Relaxed structures: GaAs/In0.125Ga0.875As on In0.125Ga0.875As(001)

Each layer is strained to the substrate's lattice, and an alloy is one quasirandom cell.

A superlattice of the two layers (As48Ga44In4), relaxed in r2SCAN:
96
Lattice="8.0681 0 0 0 8.0681 0 0 0 33.9238" pbc="T T T"
Ga 0.02 4.052 0.705
Ga 0.02 8.046 0.697
Ga 4.017 8.046 0.706
Ga 4.017 4.054 0.751
As 6.063 4.036 2.1
As 2.007 4.057 2.141
As 2.016 8.044 2.123
As 6.055 8.064 2.083
Ga 2.014 2.013 3.5
Ga 6.055 2.013 3.491
Ga 2.014 6.054 3.542
Ga 6.055 6.053 3.498
As 4.037 2.016 4.894
As 8.066 2.014 4.898
As 4.044 6.052 4.91
As 8.058 6.053 4.915
Ga 4.038 0.003 6.3
Ga 8.065 0.003 6.3
Ga 4.037 4.031 6.3
Ga 8.065 4.031 6.301
As 2.015 0.001 7.691
As 6.054 0.002 7.696
As 2.016 4.033 7.697
As 6.052 4.032 7.701
Ga 2.014 2.013 9.092
Ga 6.054 2.013 9.092
Ga 2.014 6.055 9.093
Ga 6.054 6.055 9.093
As 4.036 2.006 10.477
As 8.065 2.015 10.494
As 4.035 6.062 10.482
As 8.067 6.054 10.5
Ga 4.037 4.031 11.848
Ga 4.036 0.004 11.895
Ga 8.065 0.004 11.902
Ga 8.065 4.03 11.893
As 2.02 0.01 13.293
As 6.047 0.004 13.31
As 2.041 4.024 13.251
As 6.026 4.032 13.269
Ga 2.036 6.032 14.642
Ga 2.037 2.037 14.688
Ga 6.028 2.037 14.696
Ga 6.028 6.034 14.685
As 0.002 2.112 16.046
As 0.02 5.963 16.003
As 4.028 2.018 16.138
As 4.006 6.05 16.095
Ga 0.024 4.058 17.512
Ga 4.013 4.055 17.526
Ga 4.007 8.048 17.528
In 0.025 8.053 17.519
As 6.056 4.131 18.878
As 2.016 4.037 18.975
As 5.958 7.971 18.962
As 2.105 0.002 19.06
Ga 2.033 2.036 20.427
In 6.039 2.038 20.403
Ga 2.03 6.036 20.423
Ga 6.035 6.032 20.411
As 4.035 6.035 21.84
As 8.064 6.049 21.818
As 0.087 2.017 21.895
As 3.95 2.027 21.918
Ga 0.014 4.048 23.26
Ga 4.021 4.047 23.262
Ga 0.014 8.052 23.261
Ga 4.021 8.051 23.263
As 6.038 4.033 24.638
As 6.051 0 24.659
As 2.03 4.047 24.659
As 2.017 8.056 24.68
Ga 2.033 2.031 26.058
Ga 6.035 2.03 26.058
Ga 2.031 6.038 26.056
Ga 6.033 6.037 26.054
As 0.001 2.104 27.422
As 0.01 5.968 27.399
As 4.033 2.014 27.501
As 4.018 6.053 27.478
Ga 4.02 4.048 28.896
Ga 0.02 4.051 28.89
In 0.021 8.057 28.914
Ga 4.016 8.052 28.908
As 2.02 4.034 30.342
As 6.055 4.122 30.257
As 2.114 0.005 30.44
As 5.954 7.975 30.356
Ga 2.04 2.041 31.803
In 6.034 2.042 31.797
Ga 2.037 6.03 31.792
Ga 6.032 6.023 31.789
As 0.002 6.045 33.18
As 4.034 6.024 33.221
As 0.095 2.019 33.27
As 3.944 2.039 33.313
